Relaxed point defects in LiAlTe2 (I-42d)

Each is one defect in a periodic cell, named by the atoms that it adds and removes. Nearby atoms may have rearranged, and its site needn't be the most stable one. Unless it was free, the lattice is the bulk crystal's, which may come from another functional.

Sb in place of one Te atom (Al12Li12SbTe23, charge +1), loosely relaxed in r2SCAN+rVV10:
48
Lattice="-9.5283 3.1761 -5.88 -3.1761 9.5283 5.88 3.1761 9.5283 -5.88" pbc="T T T"
Li -6.379 9.473 -8.697
Li -6.546 16.104 -8.531
Al -3.327 12.783 -8.345
Te -7.872 14.098 -7.349
Te -7.943 7.727 -7.231
Te -4.775 11.076 -7.094
Al -6.556 19.125 -5.972
Al -6.254 6.241 -5.868
Li -9.513 9.517 -5.874
Al 0.037 12.618 -5.827
Al -6.371 12.664 -5.759
Li -3.134 9.386 -5.694
Sb -7.517 4.158 -4.702
Te 1.508 7.856 -4.369
Te -1.437 11.06 -4.352
Te -4.84 14.31 -4.426
Te -7.872 17.518 -4.413
Te -4.922 7.857 -4.292
Te -7.891 11.102 -4.337
Li -3.179 12.681 -2.973
Al -0.098 15.827 -3.049
Al -6.278 15.972 -3.014
Li -3.151 6.316 -2.913
Al -6.367 9.546 -2.906
Al 0.034 9.456 -2.918
Li -9.527 12.771 -2.928
Te -11.23 11.004 -1.667
Te -1.63 1.682 -1.551
Te -7.826 14.463 -1.581
Te -4.762 11.022 -1.46
Te -1.61 14.372 -1.503
Te -4.726 17.438 -1.493
Te -1.58 8.02 -1.448
Te -4.695 4.667 -1.336
Te -7.943 8.146 -1.342
Li -0.174 18.892 -0.154
Li 0.03 12.687 -0.06
Li -6.28 12.809 -0.075
Li -6.362 6.364 -0.003
Al -3.15 9.542 -0.015
Al -3.164 15.882 -0.029
Te -8.545 11.64 1.204
Te -1.686 4.749 1.447
Te -4.689 7.965 1.402
Te -1.67 11.138 1.445
Te -4.634 14.309 1.475
Li -6.38 9.573 2.83
Al -3.147 12.703 2.93

Sb in place of one Te atom (Al12Li12SbTe23, charge +3), relaxed in r2SCAN+rVV10:
48
Lattice="-9.5283 3.1761 -5.88 -3.1761 9.5283 5.88 3.1761 9.5283 -5.88" pbc="T T T"
Li -6.279 9.57 -8.934
Al -3.234 12.573 -8.602
Li -6.954 16.46 -8.177
Te -7.896 7.965 -7.446
Te -7.852 14.103 -7.402
Te -4.796 11.091 -7.223
Al -6.337 6.349 -6.189
Li -9.475 9.627 -5.951
Li -9.379 15.802 -5.869
Al -6.296 12.719 -5.825
Li -3.254 9.354 -5.679
Al 0.053 12.643 -5.743
Sb -7.796 4.176 -5.174
Te -4.74 14.333 -4.458
Te -7.727 17.545 -4.472
Te 1.437 7.913 -4.386
Te -7.814 11.125 -4.434
Te -1.475 11.09 -4.364
Te -5.052 7.659 -4.319
Al -0.573 15.641 -3.396
Li -9.41 12.797 -3.064
Al -6.342 9.536 -3.007
Al -6.206 15.965 -3.041
Li -3.179 6.259 -2.915
Al -0.022 9.495 -2.899
Li -3.112 12.76 -2.899
Li -3.209 19.333 -2.504
Te -7.811 14.453 -1.658
Te -4.734 11.009 -1.562
Te -1.65 8.018 -1.475
Te -4.727 4.59 -1.382
Te -7.972 8.239 -1.437
Te -4.74 17.375 -1.385
Te -1.501 14.487 -1.332
Te -10.871 11.522 -1.094
Li -0.965 17.81 -1.117
Te -1.046 1.702 -0.952
Li -6.32 12.726 -0.168
Li -6.352 6.497 -0.051
Al -3.152 9.597 -0.053
Al -9.367 9.717 0.185
Al -3.292 15.83 0.153
Te -1.741 4.945 1.438
Te -1.653 11.138 1.429
Te -4.728 14.137 1.53
Te -4.794 8.245 1.597
Te -7.897 11.321 1.622
Al -3.055 12.709 2.955

Sb in place of one Te atom (Al12Li12SbTe23, charge +2, atomic moments summing to 0.5 μB), loosely relaxed in r2SCAN+rVV10:
48
Lattice="-9.5283 3.1761 -5.88 -3.1761 9.5283 5.88 3.1761 9.5283 -5.88" pbc="T T T"
Li -6.388 9.452 -8.725
Li -6.55 16.093 -8.589
Al -3.295 12.593 -8.301
Te -7.858 14.116 -7.353
Te -7.984 7.748 -7.273
Te -4.825 10.991 -7.056
Al -6.236 6.288 -6.047
Li -9.475 15.868 -5.937
Li -3.203 15.903 -5.875
Al -6.524 19.108 -5.939
Al -6.372 12.677 -5.759
Al -0.002 12.682 -5.795
Li -3.14 9.336 -5.622
Sb -7.365 4.103 -4.737
Te -7.909 11.111 -4.362
Te -4.81 14.292 -4.421
Te -7.853 17.517 -4.4
Te -5.014 7.759 -4.269
Te 1.492 7.857 -4.327
Te -1.447 11.08 -4.349
Li -9.53 12.795 -2.986
Al -0.109 15.897 -2.999
Al -6.234 15.975 -3.03
Li -3.155 6.3 -2.902
Al 0.024 9.487 -2.903
Al -6.405 9.554 -2.926
Li -3.152 12.695 -2.936
Te -11.173 11.076 -1.598
Te -7.801 14.435 -1.638
Te -1.614 1.755 -1.492
Te -1.598 8.03 -1.468
Te -4.763 11.004 -1.502
Te -1.585 14.406 -1.469
Te -4.737 17.445 -1.467
Te -4.765 4.66 -1.367
Te -7.966 8.142 -1.362
Li -0.302 18.87 -0.163
Li -6.232 12.805 -0.118
Li -0.003 6.368 -0.013
Al -3.165 9.541 -0.031
Al -3.168 15.893 -0.017
Te -8.435 11.607 1.237
Te -4.702 7.987 1.412
Te -1.69 11.149 1.416
Te -1.707 4.82 1.462
Te -4.657 14.321 1.461
Al -3.169 12.711 2.884
Li -6.297 9.54 2.953

Sb in place of one Te atom (Al24Li24SbTe47, charge -1), relaxed in r2SCAN+rVV10:
96
Lattice="-9.5283 -9.5283 -5.88 -9.5283 9.5283 5.88 -6.3522 6.3522 -11.76" pbc="T T T"
Sb -14.338 -1.588 -16.172
Li -15.893 -0.014 -14.668
Te -14.266 -4.669 -13.204
Te -20.649 1.704 -13.225
Te -14.299 1.706 -13.228
Li -12.7 -0.018 -11.793
Al -15.87 3.184 -11.765
Al -9.539 3.176 -11.757
Li -19.094 6.354 -11.752
Li -12.699 6.351 -11.755
Li -19.067 0.013 -11.743
Al -22.218 3.211 -11.744
Te -10.994 -4.767 -10.298
Te -14.396 -1.6 -10.298
Te -17.352 1.595 -10.284
Te -11.02 1.577 -10.294
Te -20.754 4.754 -10.256
Te -14.399 4.773 -10.279
Te -8.047 4.755 -10.302
Te -17.369 7.94 -10.287
Te -10.998 7.938 -10.287
Al -22.326 6.427 -8.9
Li -12.695 -3.185 -8.824
Al -15.866 -0.005 -8.831
Al -9.526 -0.006 -8.83
Li -19.049 3.182 -8.812
Li -12.703 3.172 -8.823
Li -6.336 3.198 -8.81
Al -9.509 6.347 -8.819
Al -15.886 6.358 -8.815
Li -19.09 9.529 -8.824
Li -12.694 9.53 -8.821
Te -11.133 -7.826 -7.385
Te -17.458 -1.477 -7.351
Te -7.942 1.484 -7.365
Te -11.12 4.875 -7.354
Te -20.647 7.806 -7.365
Te -14.291 7.842 -7.351
Te -17.478 11.224 -7.354
Te -11.109 -1.483 -7.343
Te -14.288 1.477 -7.346
Te -17.453 4.872 -7.332
Te -7.97 7.823 -7.308
Al -12.682 -6.354 -5.879
Li -9.512 -3.202 -5.891
Al -19.047 0 -5.868
Al -12.696 -0.001 -5.871
Al -6.366 0 -5.88
Li -15.874 3.17 -5.866
Li -9.521 3.181 -5.884
Al -6.337 6.324 -5.902
Al -19.07 6.372 -5.893
Al -12.705 6.355 -5.88
Li -15.88 9.541 -5.882
Te -11.217 -4.766 -4.394
Te -14.19 -1.578 -4.403
Te -7.833 -1.594 -4.406
Te -17.573 1.585 -4.394
Te -11.209 1.592 -4.412
Te -4.875 1.574 -4.408
Te -14.167 4.762 -4.41
Te -7.828 4.761 -4.399
Te -17.563 7.943 -4.414
Te -11.228 7.943 -4.399
Te -14.18 11.126 -4.412
Al -6.335 -3.206 -2.958
Li -15.863 6.361 -2.954
Al -12.704 -3.177 -2.942
Li -15.867 0.018 -2.902
Li -9.529 -0.009 -2.936
Li -3.179 -0.016 -2.949
Al -19.036 3.205 -2.916
Al -12.711 3.158 -2.919
Al -6.351 3.169 -2.938
Li -9.52 6.355 -2.94
Al -12.711 9.54 -2.934
Te -11.128 -1.691 -1.457
Te -4.774 -1.698 -1.473
Te -7.941 1.691 -1.463
Te -17.434 4.674 -1.497
Te -11.109 4.662 -1.476
Te -4.765 4.651 -1.465
Te -14.291 8.054 -1.463
Te -11.105 11.007 -1.466
Te -14.295 1.734 -1.449
Li -0.016 0.006 -0.026
Al -9.538 3.172 0.001
Li -12.704 6.351 -0.001
Li -6.35 6.351 0.007
Li -12.696 12.696 0.013
Al -15.979 3.111 0.084
Te -14.402 4.773 1.441
Te -8.048 4.751 1.467
Te -10.998 7.929 1.47
Al -9.517 6.345 2.951
Te -7.948 7.83 4.408

Sb in place of one Te atom (Al24Li24SbTe47, atomic moments summing to 0.4 μB), relaxed in r2SCAN+rVV10:
96
Lattice="-9.5283 -9.5283 -5.88 -9.5283 9.5283 5.88 -6.3522 6.3522 -11.76" pbc="T T T"
Sb -14.2 -1.731 -16.277
Li -15.982 0.019 -14.736
Te -14.305 1.657 -13.274
Te -14.258 -4.707 -13.182
Te -20.658 1.7 -13.239
Li -12.717 -0.014 -11.768
Al -15.892 3.148 -11.778
Al -9.554 3.154 -11.755
Li -19.069 6.352 -11.757
Li -12.715 6.354 -11.753
Al -22.225 3.178 -11.736
Te -11.003 -4.752 -10.289
Te -14.402 -1.597 -10.293
Te -17.368 1.57 -10.297
Te -11.038 1.571 -10.29
Te -20.726 4.738 -10.273
Te -14.412 4.743 -10.307
Te -8.066 4.721 -10.276
Te -17.369 7.941 -10.286
Te -11.005 7.939 -10.292
Li -12.708 -3.179 -8.816
Al -15.88 -0.009 -8.821
Al -9.541 -0.005 -8.821
Li -19.039 3.161 -8.812
Li -12.714 3.176 -8.817
Li -6.336 3.176 -8.799
Al -22.227 6.326 -8.801
Al -15.886 6.342 -8.83
Al -9.531 6.338 -8.83
Li -19.067 9.524 -8.814
Li -12.707 9.52 -8.821
Te -11.167 -7.8 -7.402
Te -7.95 1.478 -7.361
Te -11.122 4.875 -7.351
Te -14.3 7.824 -7.36
Te -7.916 7.797 -7.371
Te -17.471 -1.482 -7.347
Te -11.127 -1.48 -7.343
Te -14.307 1.483 -7.348
Te -17.471 4.876 -7.346
Te -20.643 7.828 -7.344
Te -17.473 11.225 -7.348
Li -9.524 -3.171 -5.896
Al -19.053 0.004 -5.875
Al -12.713 0.009 -5.877
Al -6.365 -0.003 -5.889
Li -15.888 3.181 -5.873
Li -9.535 3.172 -5.888
Al -6.333 6.315 -5.877
Al -19.055 6.365 -5.875
Al -12.711 6.355 -5.881
Li -15.878 9.531 -5.885
Li -9.517 9.514 -5.914
Li -3.154 3.141 -5.833
Te -11.249 -4.74 -4.444
Te -14.201 -1.575 -4.406
Te -7.839 -1.589 -4.409
Te -17.576 1.587 -4.396
Te -11.223 1.59 -4.409
Te -4.896 1.575 -4.402
Te -14.188 4.772 -4.407
Te -7.853 4.764 -4.411
Te -11.223 7.946 -4.423
Te -17.573 7.954 -4.411
Te -14.187 11.113 -4.404
Al -6.353 -3.181 -2.951
Li -3.205 -0.02 -2.95
Al -12.722 -3.166 -2.944
Li -15.876 0.015 -2.921
Li -9.535 -0.001 -2.935
Al -19.044 3.201 -2.938
Al -12.703 3.182 -2.941
Al -6.374 3.175 -2.941
Li -15.877 6.367 -2.947
Li -9.537 6.357 -2.937
Al -12.698 9.528 -2.938
Te -11.124 -1.705 -1.471
Te -4.784 -1.704 -1.458
Te -14.282 1.709 -1.47
Te -7.953 1.699 -1.458
Te -17.456 4.678 -1.481
Te -11.121 4.666 -1.465
Te -4.796 4.667 -1.474
Te -14.288 8.048 -1.467
Te -11.114 11.011 -1.468
Li -0.193 -0.023 -0.056
Al -15.893 3.174 0.017
Al -9.538 3.185 0.011
Al -3.202 3.187 -0.017
Li -12.706 6.355 0.011
Li -6.366 6.358 0.013
Te -14.395 4.768 1.472
Te -8.053 4.769 1.491
Te -11.005 7.946 1.48
Al -9.529 6.366 2.96
Te -7.944 7.861 4.451
